Relaxed structures: Ia-3 Sc2O3(100) on R-3m NaTlO2(10-14)

1 cell of Sc2O3(100) on 4 of NaTlO2(10-14), with [001] along [4-40-1]; the film is strained by −3.5% and −4.3% in the plane and +3.4% along its normal. The learned potential PET-MAD placed the film on the substrate, for up to three pairs of terminations. DFT then relaxed up to 6 Å on each side of the interface, with the rest of the substrate held and the rest of the film rigid, and the same atoms of each slab alone.

The interface (40 Na, 176 O, 64 Sc and 40 Tl atoms), relaxed in r2SCAN+rVV10:
320
Lattice="6.7131 6.6583 0 -6.7131 6.6583 0 0 0 60.48" pbc="T T F"
Na -1.676 4.779 7.834
Na 1.681 4.779 7.834
O -3.349 6.567 7.804
O 0.007 6.567 7.804
O 3.364 6.567 7.804
Na -1.676 11.437 7.834
Na 1.681 11.437 7.834
O 0.007 13.225 7.804
O -0.007 2.926 7.921
Tl -5.031 8.011 7.916
Tl -1.675 8.011 7.916
Tl 1.682 8.011 7.916
Tl 5.038 8.011 7.916
O -3.363 9.585 7.921
O -0.007 9.585 7.921
O 3.35 9.585 7.921
Tl 0 3.103 10.246
O -5.035 8.204 10.224
O -1.679 8.204 10.224
O 1.678 8.204 10.224
O 5.035 8.204 10.224
Tl -3.357 9.761 10.246
Tl 0 9.761 10.246
Tl 3.356 9.761 10.246
O -1.679 4.68 10.298
O 1.677 4.68 10.298
Na -3.357 6.441 10.263
Na -0.001 6.441 10.263
Na 3.356 6.441 10.263
O -1.679 11.338 10.298
O 1.678 11.338 10.298
Na -0.001 13.099 10.263
O 0 3.227 12.547
O -3.357 9.886 12.547
O 0 9.886 12.547
O 3.357 9.886 12.547
Tl -1.678 4.801 12.612
Tl 1.678 4.801 12.612
Na -5.035 8.13 12.612
Na -1.678 8.13 12.612
Na 1.678 8.13 12.612
Na 5.035 8.13 12.612
Tl -1.678 11.46 12.612
Tl 1.678 11.46 12.612
O -3.357 6.375 12.676
O 0 6.375 12.676
O 3.357 6.375 12.676
O 0 13.034 12.676
O -1.678 4.919 14.91
O 1.678 4.919 14.91
O -1.678 11.578 14.91
O 1.678 11.578 14.91
Na 0 3.164 14.975
Tl -3.357 6.493 14.975
Tl 0 6.493 14.975
Tl 3.357 6.493 14.975
O -5.035 8.068 15.04
O -1.678 8.068 15.04
O 1.678 8.068 15.04
O 5.035 8.068 15.04
Na -3.357 9.823 14.975
Na 0 9.823 14.975
Na 3.356 9.823 14.975
Tl 0 13.152 14.975
Na -1.678 4.856 17.339
Na 1.678 4.856 17.339
O -3.357 6.612 17.274
O 0 6.612 17.274
O 3.357 6.612 17.274
Tl -5.035 8.185 17.339
Tl -1.678 8.185 17.339
Tl 1.678 8.185 17.339
Tl 5.035 8.185 17.339
Na -1.678 11.515 17.339
Na 1.678 11.515 17.339
O 0 13.27 17.274
O 0 3.101 17.404
O -3.357 9.759 17.404
O 0 9.759 17.404
O 3.357 9.759 17.404
O -5.035 8.303 19.638
O -1.678 8.303 19.638
O 1.678 8.303 19.638
O 5.035 8.303 19.638
Tl 0 3.219 19.702
Na -3.357 6.548 19.702
Na 0 6.548 19.702
Na 3.357 6.548 19.702
Tl -3.357 9.878 19.702
Tl 0 9.878 19.702
Tl 3.357 9.878 19.702
Na 0 13.207 19.702
O -1.678 4.793 19.767
O 1.678 4.793 19.767
O -1.678 11.452 19.767
O 1.678 11.452 19.767
O -3.357 3.337 22.001
O 0 3.337 22.001
O 3.357 3.337 22.001
O 0 9.996 22.001
Tl -1.678 4.911 22.066
Tl 1.678 4.911 22.066
O -3.357 6.485 22.131
O 0 6.485 22.131
O 3.357 6.485 22.131
Na -5.035 8.241 22.066
Na -1.678 8.241 22.066
Na 1.678 8.241 22.066
Na 5.035 8.241 22.066
Tl -1.678 11.57 22.066
Tl 1.678 11.57 22.066
O 0 13.144 22.131
Na 0 3.274 24.43
O -5.035 5.029 24.365
O -1.678 5.029 24.365
O 1.678 5.029 24.365
O 5.035 5.029 24.365
Tl -3.357 6.603 24.43
Tl 0 6.603 24.43
Tl 3.357 6.603 24.43
Na -3.357 9.932 24.43
Na 0 9.932 24.43
Na 3.357 9.932 24.43
Tl 0 13.262 24.43
O -5.035 8.177 24.494
O -1.678 8.177 24.494
O 1.678 8.177 24.494
O 5.035 8.177 24.494
O -0.001 3.142 26.727
Na -1.615 4.842 26.693
Na 5.018 4.989 26.744
O 3.329 6.739 26.737
O -0.025 6.769 26.722
O 0.008 13.305 26.656
Tl -1.588 1.615 26.848
Na 1.608 4.855 26.836
O -3.3 6.691 26.758
Tl -1.704 8.291 26.772
Tl 1.714 8.35 26.781
Na 1.652 11.655 26.824
Tl 1.597 1.613 26.87
O -3.298 9.836 26.938
O -0.06 9.881 26.907
O 3.364 9.905 27.03
Na 0.266 6.665 28.938
Na -3.312 6.511 29.064
Na 3.426 6.456 29.118
O 4.977 8.113 29.103
O -4.78 8.198 29.106
O 1.586 8.528 29.109
Tl -0.09 10.128 29.134
Tl 3.149 3.192 29.217
O 1.718 4.944 29.269
Tl 3.527 9.556 29.317
O -1.486 8.435 29.419
O 0.703 11.971 29.67
O 4.612 4.604 29.79
O -3.435 4.679 30.333
Na 0.141 1.149 30.481
O -0.856 5.86 30.615
Tl 0.918 4.571 31.191
Sc -1.254 7.776 31.393
Sc 1.541 11.749 31.475
Sc 4.703 4.681 31.797
Sc -2.083 4.712 31.878
O 1.157 2.691 32.344
O 2.726 4.903 32.437
O -0.044 11.012 32.447
O -2.026 2.701 32.47
O -5.388 6.676 32.614
O -2.288 6.671 32.632
O -2.177 9.479 32.636
O 0.204 7.917 32.713
O -3.832 4.543 33.012
O 4.818 6.305 32.976
O -0.398 4.751 33.088
Sc -0.393 2.802 33.721
Sc 2.684 3.11 33.675
Sc -0.337 9.557 33.876
Sc -0.142 12.696 33.912
Sc 3.064 6.147 33.991
Sc -3.787 6.374 33.951
Sc -0.598 6.483 34.039
Sc 3.32 9.492 33.976
O -0.49 1.081 34.936
O -3.628 8.203 34.905
O 1.495 9.703 34.903
O 1.173 6.165 34.957
O 1.085 3.188 35.175
O -1.944 3.286 35.237
O 3.325 4.596 35.179
O 3.25 7.771 35.202
O -0.706 11.156 35.214
O -2.184 5.97 35.277
O -5.236 6.067 35.362
O -0.614 8.141 35.361
Sc 1.288 1.332 36.081
Sc 1.326 7.941 36.083
Sc 1.525 4.779 36.41
Sc -2.309 7.721 36.443
Sc 4.9 8.173 36.43
Sc 1.058 11.043 36.429
Sc -2.062 4.62 36.797
Sc -2.048 11.249 36.772
O -0.126 4.409 37.548
O -3.991 4.812 37.546
O -0.051 1.353 37.639
O 4.455 6.529 37.56
O 1.384 6.599 37.637
O -4.068 7.868 37.639
O -1.861 9.349 37.56
O 1.21 9.28 37.637
O -2.243 2.85 37.962
O 2.882 4.428 37.953
O -1.875 6.369 37.963
O -0.288 11.45 37.953
Sc -0.379 2.944 38.97
Sc -0.131 6.033 38.966
Sc -3.735 6.275 38.971
Sc 2.975 6.274 38.97
Sc 6.083 6.514 38.975
Sc -3.488 9.363 38.975
Sc -0.381 9.602 38.97
Sc 2.727 9.845 38.965
O 1.481 3.041 39.978
O -5.599 6.181 39.977
O -0.473 7.756 39.987
O 3.069 8.121 39.987
O -0.711 4.538 40.301
O -3.408 4.682 40.302
O 4.566 5.949 40.303
O -1.972 9.929 40.303
O -0.635 1.48 40.394
O 1.496 6.02 40.38
O -3.483 7.739 40.393
O 1.097 9.859 40.38
Sc -5.415 7.939 41.163
Sc 1.298 7.94 41.168
Sc 1.06 4.379 41.514
Sc 4.416 7.708 41.515
Sc -1.821 8.169 41.515
Sc 1.535 11.5 41.514
Sc -2.059 4.609 41.861
Sc -2.058 11.267 41.866
O -1.861 2.691 42.65
O 2.722 4.812 42.635
O -2.258 6.529 42.649
O -0.126 11.067 42.636
O 1.21 2.621 42.726
O -5.329 6.599 42.726
O 2.645 7.868 42.728
O -0.051 8.011 42.728
O -3.831 4.428 43.043
O -0.288 4.792 43.042
O 4.838 6.369 43.051
O -2.243 9.509 43.051
Sc -0.381 2.944 44.059
Sc 2.727 3.186 44.054
Sc -3.738 6.274 44.059
Sc 2.978 6.275 44.06
Sc -0.63 6.514 44.064
Sc 3.225 9.363 44.064
Sc -0.379 9.602 44.059
Sc -0.131 12.691 44.055
O -0.473 1.098 45.076
O 1.114 6.181 45.066
O -3.644 8.121 45.077
O 1.481 9.699 45.066
O -1.972 3.271 45.392
O 3.305 4.682 45.391
O -2.147 5.949 45.392
O -0.711 11.196 45.39
O 1.097 3.201 45.469
O -5.217 6.02 45.469
O 3.23 7.739 45.482
O -0.635 8.138 45.483
Sc -5.403 7.952 46.234
Sc 1.285 7.913 46.276
Sc 1.549 4.878 46.591
Sc -2.273 7.754 46.609
Sc 4.857 8.099 46.587
Sc 1.072 11.034 46.566
Sc -2.114 4.648 46.924
Sc -2.072 11.209 46.979
O -0.177 4.481 47.606
O -0.07 1.33 47.812
O 4.436 6.447 47.819
O 1.419 6.6 47.85
O -4.064 7.896 47.807
O -1.826 9.325 47.793
O 1.143 9.283 47.763
O -3.989 4.832 47.852
O -0.222 11.444 48.026
O -2.25 2.832 48.06
O 2.776 4.359 48.074
O -1.858 6.42 48.118
Sc -0.397 3.046 48.841
Sc 6.173 6.401 49.048
Sc 2.609 9.715 48.964
Sc -0.094 6.233 49.145
Sc -3.693 6.47 49.112
Sc -3.402 9.466 49.23
Sc -0.417 9.781 49.358
Sc 3.234 5.966 49.461
O 3.08 8.051 50.029
O -2.153 10.81 49.972
O 1.302 2.937 50.104
O -5.527 6.421 50.067
O -0.298 7.909 50.16
O -1.002 4.49 50.251
O 1.32 9.99 50.462
O -3.449 7.869 50.602
O 1.464 5.826 50.716
O 5.083 6.681 50.654
Sc -5.311 7.904 51.247
Sc 1.502 8.087 51.254
Sc 0.443 4.178 51.435
Sc 4.506 8.198 51.679
O -0.189 2.329 52.171
O 2.893 8.086 52.666

The strained slab of Ia-3 Sc2O3(100) alone (96 O and 64 Sc atoms), relaxed in r2SCAN+rVV10:
160
Lattice="6.7131 6.6583 0 -6.7131 6.6583 0 0 0 35.84" pbc="T T F"
O -3.645 4.452 6.758
O -0.557 10.223 7.281
Sc 1.451 11.008 7.734
Sc -1.202 8.376 7.999
Sc -2.255 4.467 8.175
Sc 4.538 4.64 8.171
O -2.226 6.725 8.711
O 2.68 4.672 8.828
O -5.83 5.854 8.786
O -2.079 2.555 8.966
O 0.241 8.065 9.182
O -0.465 4.643 9.278
O -2.064 9.611 9.329
O -3.833 4.499 9.391
O 4.763 6.107 9.366
O 1.392 1.719 9.47
Sc -4.021 6.585 9.939
Sc -0.344 2.776 10.077
Sc 2.656 3.079 10.211
Sc 2.932 6.077 10.314
Sc -0.67 6.329 10.282
Sc -0.227 12.813 10.378
Sc 3.345 9.497 10.46
Sc -0.36 9.514 10.585
O 1.099 6.134 11.312
O -0.538 1.107 11.408
O -3.532 8.18 11.352
O 1.492 9.72 11.367
O 1.068 3.223 11.636
O 3.304 4.652 11.625
O -2.158 5.947 11.595
O -5.194 6.101 11.609
O 3.23 7.718 11.572
O -0.694 11.222 11.624
O -1.904 3.268 11.667
O -0.588 8.085 11.821
Sc 1.314 1.335 12.451
Sc 1.353 7.903 12.502
Sc 1.515 4.798 12.823
Sc -2.307 7.668 12.84
Sc 1.097 11.111 12.843
Sc 4.881 8.174 12.865
Sc -2.04 4.636 13.161
Sc -2.069 11.255 13.198
O -0.047 1.353 14.045
O -0.122 4.409 13.954
O -3.987 4.812 13.952
O 4.459 6.529 13.967
O 1.388 6.599 14.043
O -4.064 7.868 14.046
O -1.857 9.349 13.967
O 1.215 9.279 14.044
O -2.239 2.85 14.368
O 2.886 4.427 14.36
O -1.871 6.369 14.369
O -0.284 11.45 14.36
Sc -0.375 2.944 15.377
Sc -0.127 6.033 15.373
Sc -3.731 6.274 15.377
Sc 2.98 6.274 15.377
Sc 6.087 6.514 15.382
Sc -3.484 9.363 15.382
Sc -0.377 9.602 15.376
Sc 2.731 9.844 15.372
O 1.485 3.041 16.384
O -5.595 6.181 16.384
O -0.468 7.756 16.394
O 3.073 8.121 16.394
O -0.707 4.537 16.708
O -3.404 4.682 16.709
O 4.57 5.949 16.709
O -1.968 9.929 16.709
O -0.631 1.48 16.801
O 1.5 6.02 16.787
O -3.479 7.739 16.8
O 1.101 9.859 16.786
Sc -5.411 7.939 17.57
Sc 1.302 7.939 17.575
Sc 1.064 4.379 17.921
Sc 4.42 7.707 17.921
Sc -1.817 8.169 17.921
Sc 1.539 11.5 17.92
Sc -2.055 4.609 18.268
Sc -2.054 11.267 18.273
O 2.726 4.812 19.041
O -0.122 11.067 19.043
O 1.214 2.621 19.133
O -1.857 2.691 19.056
O -2.254 6.529 19.056
O -5.325 6.599 19.132
O 2.649 7.868 19.135
O -0.047 8.011 19.134
O -3.827 4.427 19.449
O -0.284 4.792 19.449
O 4.842 6.369 19.458
O -2.239 9.509 19.457
Sc -0.377 2.944 20.465
Sc 2.731 3.186 20.461
Sc -3.734 6.274 20.466
Sc 2.982 6.274 20.466
Sc -0.626 6.514 20.471
Sc 3.229 9.363 20.471
Sc -0.375 9.602 20.466
Sc -0.127 12.691 20.462
O -0.469 1.098 21.483
O 1.118 6.181 21.473
O -3.64 8.121 21.483
O 1.485 9.699 21.473
O -1.968 3.27 21.798
O 3.309 4.682 21.798
O -2.143 5.949 21.798
O -0.707 11.196 21.797
O 1.101 3.2 21.875
O -5.213 6.02 21.876
O 3.234 7.739 21.889
O -0.631 8.138 21.89
Sc -5.399 7.952 22.641
Sc 1.289 7.912 22.682
Sc 1.553 4.878 22.998
Sc -2.269 7.753 23.016
Sc 4.862 8.099 22.994
Sc 1.076 11.034 22.973
Sc -2.11 4.648 23.331
Sc -2.068 11.208 23.385
O -0.173 4.48 24.012
O -0.066 1.33 24.218
O 4.44 6.447 24.226
O -4.061 7.896 24.214
O -1.822 9.325 24.199
O 1.146 9.283 24.169
O -3.985 4.832 24.258
O 1.423 6.6 24.256
O -0.218 11.444 24.432
O -2.246 2.832 24.467
O 2.78 4.359 24.48
O -1.854 6.42 24.525
Sc -0.393 3.046 25.247
Sc 2.613 9.715 25.371
Sc 6.177 6.401 25.455
Sc -3.689 6.47 25.519
Sc -0.09 6.233 25.551
Sc -3.398 9.466 25.636
Sc -0.413 9.781 25.764
Sc 3.238 5.966 25.868
O 3.084 8.051 26.436
O -2.149 10.81 26.379
O 1.306 2.937 26.511
O -5.523 6.421 26.474
O -0.294 7.909 26.566
O -0.998 4.489 26.658
O 1.324 9.99 26.868
O -3.445 7.869 27.008
O 1.468 5.826 27.123
O 5.087 6.681 27.061
Sc -5.308 7.904 27.654
Sc 1.506 8.086 27.66
Sc 0.447 4.178 27.842
Sc 4.51 8.197 28.085
O -0.185 2.329 28.577
O 2.897 8.086 29.073

The interface (40 Na, 176 O, 64 Sc and 40 Tl atoms), relaxed in r2SCAN+rVV10:
320
Lattice="6.7131 6.6583 0 -6.7131 6.6583 0 0 0 60.48" pbc="T T F"
O -3.349 6.567 7.544
O 0.007 6.567 7.544
O 3.364 6.567 7.544
O 0.007 13.225 7.544
Na -1.676 4.779 7.574
Na 1.681 4.779 7.574
Na -1.676 11.437 7.574
Na 1.681 11.437 7.574
O -0.007 2.926 7.661
Tl -5.031 8.011 7.656
Tl -1.675 8.011 7.656
Tl 1.682 8.011 7.656
Tl 5.038 8.011 7.656
O -3.363 9.585 7.661
O -0.007 9.585 7.661
O 3.35 9.585 7.661
Tl 0 3.103 9.986
O -1.679 4.68 10.038
O 1.677 4.68 10.038
Na -3.357 6.441 10.003
Na -0.001 6.441 10.003
Na 3.356 6.441 10.003
O -5.035 8.204 9.964
O -1.679 8.204 9.964
O 1.678 8.204 9.964
O 5.035 8.204 9.964
Tl -3.357 9.761 9.986
Tl 0 9.761 9.986
Tl 3.356 9.761 9.986
O -1.679 11.338 10.038
O 1.678 11.338 10.038
Na -0.001 13.099 10.003
O 0 3.227 12.287
O -3.357 9.886 12.287
O 0 9.886 12.287
O 3.357 9.886 12.287
Tl -1.678 4.801 12.352
Tl 1.678 4.801 12.352
O -3.357 6.375 12.417
O 0 6.375 12.417
O 3.357 6.375 12.417
Na -5.035 8.13 12.352
Na -1.678 8.13 12.352
Na 1.678 8.13 12.352
Na 5.035 8.13 12.352
Tl -1.678 11.46 12.352
Tl 1.678 11.46 12.352
O 0 13.034 12.417
Na 0 3.164 14.715
O -1.678 4.919 14.651
O 1.678 4.919 14.651
Tl -3.357 6.493 14.715
Tl 0 6.493 14.715
Tl 3.357 6.493 14.715
Na -3.357 9.823 14.715
Na 0 9.823 14.715
Na 3.356 9.823 14.715
O -1.678 11.578 14.651
O 1.678 11.578 14.651
Tl 0 13.152 14.715
O -5.035 8.068 14.78
O -1.678 8.068 14.78
O 1.678 8.068 14.78
O 5.035 8.068 14.78
O -3.357 6.612 17.014
O 0 6.612 17.014
O 3.357 6.612 17.014
O 0 13.27 17.014
O 0 3.101 17.144
Na -1.678 4.856 17.079
Na 1.678 4.856 17.079
Tl -5.035 8.185 17.079
Tl -1.678 8.185 17.079
Tl 1.678 8.185 17.079
Tl 5.035 8.185 17.079
O -3.357 9.759 17.144
O 0 9.759 17.144
O 3.357 9.759 17.144
Na -1.678 11.515 17.079
Na 1.678 11.515 17.079
Tl 0 3.219 19.443
Na -3.357 6.548 19.443
Na 0 6.548 19.443
Na 3.357 6.548 19.443
O -5.035 8.303 19.378
O -1.678 8.303 19.378
O 1.678 8.303 19.378
O 5.035 8.303 19.378
Tl -3.357 9.878 19.443
Tl 0 9.878 19.443
Tl 3.357 9.878 19.443
Na 0 13.207 19.443
O -1.678 4.793 19.508
O 1.678 4.793 19.508
O -1.678 11.452 19.508
O 1.678 11.452 19.508
O -3.357 3.337 21.741
O 0 3.337 21.741
O 3.357 3.337 21.741
O 0 9.996 21.741
Tl -1.678 4.911 21.806
Tl 1.678 4.911 21.806
Na -5.035 8.241 21.806
Na -1.678 8.241 21.806
Na 1.678 8.241 21.806
Na 5.035 8.241 21.806
Tl -1.678 11.57 21.806
Tl 1.678 11.57 21.806
O -3.357 6.485 21.871
O 0 6.485 21.871
O 3.357 6.485 21.871
O 0 13.144 21.871
O -5.035 5.029 24.105
O -1.678 5.029 24.105
O 1.678 5.029 24.105
O 5.035 5.029 24.105
Na 0 3.274 24.17
Tl -3.357 6.603 24.17
Tl 0 6.603 24.17
Tl 3.357 6.603 24.17
O -5.035 8.177 24.235
O -1.678 8.177 24.235
O 1.678 8.177 24.235
O 5.035 8.177 24.235
Na -3.357 9.932 24.17
Na 0 9.932 24.17
Na 3.357 9.932 24.17
Tl 0 13.262 24.17
O -0.026 6.667 26.388
Na -1.711 11.599 26.446
O -0.006 0.059 26.457
Na -5.014 4.972 26.471
Na -1.639 4.965 26.513
Na 1.662 4.96 26.461
O -3.355 6.729 26.472
O 3.384 6.651 26.463
Tl 1.663 8.191 26.53
Tl -5.044 8.3 26.547
Tl -1.674 8.241 26.578
Tl 5.046 8.271 26.556
O -0.074 9.869 26.56
O 3.413 9.87 26.595
O 0.03 3.266 26.686
O -3.385 9.905 26.703
O 1.673 8.293 28.679
Tl 0.059 10.101 28.745
O -1.632 1.744 28.797
O 1.616 1.772 28.823
O -1.745 8.41 28.841
Tl 3.258 9.93 28.803
O 1.692 11.608 28.754
Tl -0.004 3.343 28.971
Na -6.638 6.641 29.002
Na -3.358 6.578 28.963
Tl -3.352 9.897 28.97
Na 3.356 6.628 29.199
O -1.323 4.915 29.632
O -1.798 11.368 29.654
O 1.8 4.463 29.96
Na -0.117 7.486 30.411
O 0.282 9.772 30.821
O -3.403 3.462 30.86
Sc -1.886 4.543 31.59
Sc -1.393 10.509 31.643
Sc 1.711 4.259 31.989
Sc 1.727 10.644 31.979
O -0.314 3.869 32.59
O 3.686 4.582 32.652
O -5.021 6.109 32.696
O -1.703 6.218 32.656
O -1.675 8.89 32.758
O 1.701 8.819 32.971
O 1.861 2.617 33.147
O 1.482 5.861 33.142
O -0.098 10.944 33.143
O -3.266 4.186 33.248
Sc -3.369 6.099 33.884
Sc -0.315 5.678 34.027
Sc -0.017 9.049 34.003
Sc -3.078 9.478 34.053
Sc 0.154 2.676 34.187
Sc 3.204 5.84 34.191
Sc 0.373 12.58 34.186
Sc 3.018 9.254 34.346
O -1.774 2.653 35.101
O 5.175 5.826 35.055
O 0.086 7.31 35.145
O -3.471 7.809 35.132
O 0.279 1.037 35.381
O 0.34 4.196 35.436
O 3.01 4.329 35.45
O -4.872 5.555 35.458
O -1.924 5.663 35.451
O 3.103 7.444 35.462
O -1.468 9.469 35.499
O 1.457 9.585 35.528
Sc 5.055 7.565 36.245
Sc -1.698 7.557 36.275
Sc -1.457 4.048 36.617
Sc -4.782 7.336 36.62
Sc 1.403 7.799 36.648
Sc -1.906 11.113 36.614
Sc 1.673 4.245 37.014
Sc 1.664 10.91 37.036
O -1.601 2.253 37.842
O 1.471 2.324 37.765
O -3.111 4.444 37.753
O 1.867 6.162 37.766
O 4.939 6.232 37.842
O -3.035 7.5 37.844
O -0.339 7.643 37.844
O -0.263 10.699 37.751
O 3.44 4.061 38.158
O -0.103 4.425 38.158
O -5.227 6.002 38.167
O 1.854 9.142 38.167
Sc -0.009 2.579 39.175
Sc -3.364 5.909 39.175
Sc 3.348 5.909 39.175
Sc 0.241 6.148 39.18
Sc -3.615 8.997 39.18
Sc -0.007 9.236 39.176
Sc 3.598 9.478 39.171
Sc -0.257 12.325 39.17
O 0.084 0.731 40.193
O -1.504 5.812 40.183
O 3.256 7.755 40.192
O -1.87 9.33 40.182
O 1.582 2.903 40.508
O -3.696 4.315 40.506
O 1.757 5.582 40.508
O 0.32 10.829 40.507
O -1.488 2.833 40.585
O 4.826 5.652 40.585
O -3.619 7.373 40.599
O 0.246 7.772 40.598
Sc -1.686 7.572 41.368
Sc 5.027 7.572 41.373
Sc -1.924 4.473 41.719
Sc 1.908 7.342 41.72
Sc -5.281 7.803 41.72
Sc -1.45 10.669 41.719
Sc 1.671 4.244 42.071
Sc 1.669 10.902 42.066
O -0.263 4.041 42.84
O 3.603 4.444 42.842
O -0.339 0.985 42.933
O -4.846 6.162 42.855
O -1.774 6.232 42.931
O 3.678 7.5 42.933
O -1.601 8.912 42.931
O 1.471 8.982 42.854
O -3.273 4.061 43.247
O -0.103 11.083 43.248
O 1.854 2.484 43.256
O 1.486 6.002 43.256
Sc -0.007 2.578 44.265
Sc -0.257 5.667 44.259
Sc -3.365 5.909 44.264
Sc 3.349 5.909 44.264
Sc 3.098 8.997 44.269
Sc -0.009 9.237 44.264
Sc -3.115 9.478 44.26
Sc 0.241 12.806 44.269
O -1.87 2.672 45.271
O 5.209 5.812 45.271
O 0.084 7.39 45.282
O -3.457 7.755 45.281
O 0.32 4.171 45.596
O 3.018 4.315 45.595
O -4.956 5.582 45.597
O 1.582 9.562 45.597
O 0.246 1.113 45.687
O -1.887 5.652 45.674
O 3.094 7.373 45.688
O -1.488 9.491 45.674
Sc -1.687 7.572 46.434
Sc 5.025 7.572 46.41
Sc -1.438 4.013 46.796
Sc -4.829 7.367 46.81
Sc 1.455 7.778 46.811
Sc -1.937 11.13 46.796
Sc 1.669 4.243 47.139
Sc 1.67 10.901 47.192
O -1.507 2.242 47.944
O 1.43 2.347 47.934
O 1.906 6.137 47.933
O 4.842 6.243 47.942
O -3.106 4.385 48.037
O -3.045 7.492 48.003
O -0.331 7.652 48.004
O -0.269 10.76 48.035
O 3.456 3.981 48.278
O -0.119 4.503 48.278
O -5.184 5.989 48.364
O 1.809 9.156 48.366
Sc 3.721 9.232 49.214
Sc -0.385 12.572 49.21
Sc -3.277 5.985 49.252
Sc 0.332 6.122 49.346
Sc -3.709 9.021 49.346
Sc -0.102 9.16 49.252
Sc -0.054 2.783 49.478
Sc 3.391 5.698 49.479
O 0.056 0.879 50.237
O -1.491 6.018 50.205
O 3.282 7.604 50.233
O -1.887 9.121 50.21
O -1.695 2.913 50.64
O 5.033 5.563 50.634
O 1.623 2.923 50.656
O 1.713 5.561 50.659
O 0.307 7.977 50.947
O -3.681 7.164 50.952
Sc -1.688 7.567 51.315
Sc 1.294 1.297 51.73
Sc 2.042 7.19 51.726
Sc 5.026 7.573 51.725
O -0.122 1.037 52.915
O 3.457 7.442 52.913

The strained slab of Ia-3 Sc2O3(100) alone (96 O and 64 Sc atoms), relaxed in r2SCAN+rVV10:
160
Lattice="6.7131 6.6583 0 -6.7131 6.6583 0 0 0 35.84" pbc="T T F"
O -3.501 4.417 6.721
O 0.083 10.789 6.721
Sc -2.073 4.667 7.894
Sc -1.344 10.537 7.895
Sc 1.648 10.933 7.894
Sc 1.648 4.27 8.304
O -0.348 3.873 8.7
O 3.642 4.67 8.701
O -5.073 6.272 8.991
O -1.756 6.285 8.983
O -1.661 8.918 8.983
O 1.656 8.933 8.992
O 1.843 2.729 9.431
O -3.307 4.235 9.403
O 1.453 5.812 9.43
O -0.111 10.968 9.403
Sc -3.43 6.134 10.15
Sc 0.013 9.069 10.15
Sc -0.37 5.718 10.287
Sc -3.047 9.485 10.288
Sc 0.064 2.691 10.376
Sc 3.231 5.854 10.376
Sc 2.953 9.267 10.415
Sc 0.343 12.596 10.415
O -1.844 2.687 11.271
O 5.14 5.859 11.27
O 0.075 7.346 11.353
O -3.492 7.857 11.353
O 0.232 1.083 11.6
O 0.294 4.19 11.638
O 3.002 4.355 11.638
O 3.064 7.462 11.6
O -4.89 5.595 11.689
O -1.949 5.7 11.705
O -1.468 9.503 11.706
O 1.472 9.609 11.69
Sc 5.004 7.602 12.436
Sc -1.708 7.602 12.491
Sc -1.492 4.064 12.821
Sc -4.814 7.372 12.833
Sc 1.397 7.832 12.833
Sc -1.925 11.14 12.821
Sc 1.648 4.273 13.203
Sc 1.649 10.931 13.226
O -1.622 2.283 14.042
O 1.45 2.354 13.965
O -3.132 4.474 13.952
O 1.846 6.192 13.965
O 4.918 6.262 14.042
O -3.056 7.53 14.044
O -0.361 7.673 14.044
O -0.284 10.729 13.95
O 3.419 4.091 14.358
O -0.124 4.455 14.358
O -5.248 6.032 14.366
O 1.833 9.172 14.367
Sc -0.03 2.609 15.375
Sc -3.385 5.939 15.375
Sc 3.326 5.939 15.374
Sc 0.22 6.178 15.38
Sc -3.636 9.027 15.38
Sc -0.028 9.266 15.375
Sc 3.577 9.508 15.371
Sc -0.279 12.355 15.37
O 0.063 0.761 16.392
O -1.525 5.842 16.382
O 3.235 7.785 16.392
O -1.892 9.36 16.382
O 1.561 2.933 16.708
O -3.717 4.345 16.706
O 1.736 5.612 16.708
O 0.299 10.859 16.707
O -1.509 2.863 16.785
O 4.805 5.682 16.784
O -3.64 7.403 16.799
O 0.225 7.802 16.798
Sc -1.707 7.602 17.568
Sc 5.006 7.602 17.573
Sc -1.946 4.503 17.919
Sc 1.887 7.372 17.92
Sc -5.302 7.833 17.919
Sc -1.471 10.699 17.918
Sc 1.65 4.274 18.271
Sc 1.648 10.932 18.266
O -0.284 4.071 19.04
O 3.582 4.474 19.041
O -0.36 1.015 19.133
O -4.867 6.192 19.054
O -1.795 6.262 19.131
O 3.657 7.53 19.133
O -1.622 8.942 19.131
O 1.45 9.012 19.054
O -3.294 4.091 19.447
O -0.124 11.114 19.447
O 1.833 2.514 19.456
O 1.465 6.032 19.455
Sc -0.028 2.608 20.464
Sc -0.278 5.697 20.459
Sc -3.387 5.939 20.463
Sc 3.328 5.939 20.464
Sc 3.077 9.027 20.469
Sc -0.03 9.267 20.464
Sc -3.136 9.508 20.46
Sc 0.22 12.836 20.469
O -1.892 2.702 21.471
O 5.188 5.842 21.471
O 0.063 7.42 21.481
O -3.478 7.785 21.481
O 0.299 4.201 21.796
O 2.997 4.345 21.795
O -4.978 5.612 21.797
O 1.561 9.592 21.797
O 0.225 1.143 21.887
O -1.908 5.682 21.873
O 3.073 7.403 21.888
O -1.509 9.521 21.874
Sc -1.708 7.602 22.634
Sc 5.004 7.602 22.609
Sc -1.459 4.044 22.996
Sc -4.85 7.397 23.009
Sc 1.434 7.808 23.011
Sc -1.958 11.16 22.996
Sc 1.648 4.273 23.338
Sc 1.649 10.931 23.392
O -1.528 2.272 24.144
O 1.409 2.377 24.134
O 1.885 6.168 24.133
O 4.821 6.274 24.142
O -3.127 4.415 24.237
O -3.066 7.522 24.203
O -0.352 7.682 24.203
O -0.29 10.79 24.235
O 3.435 4.011 24.478
O -0.14 4.533 24.477
O -5.205 6.019 24.564
O 1.787 9.186 24.566
Sc 3.7 9.263 25.414
Sc -0.406 12.603 25.41
Sc -3.298 6.015 25.452
Sc 0.311 6.152 25.546
Sc -3.73 9.051 25.546
Sc -0.124 9.19 25.452
Sc -0.075 2.813 25.678
Sc 3.37 5.729 25.679
O 0.035 0.909 26.437
O -1.512 6.048 26.405
O 3.261 7.634 26.433
O -1.908 9.151 26.41
O -1.716 2.943 26.84
O 5.012 5.593 26.834
O 1.601 2.953 26.855
O 1.692 5.591 26.858
O 0.286 8.007 27.146
O -3.702 7.194 27.151
Sc -1.709 7.597 27.515
Sc 1.273 1.327 27.929
Sc 2.021 7.22 27.926
Sc 5.005 7.603 27.925
O -0.144 1.067 29.114
O 3.436 7.472 29.113
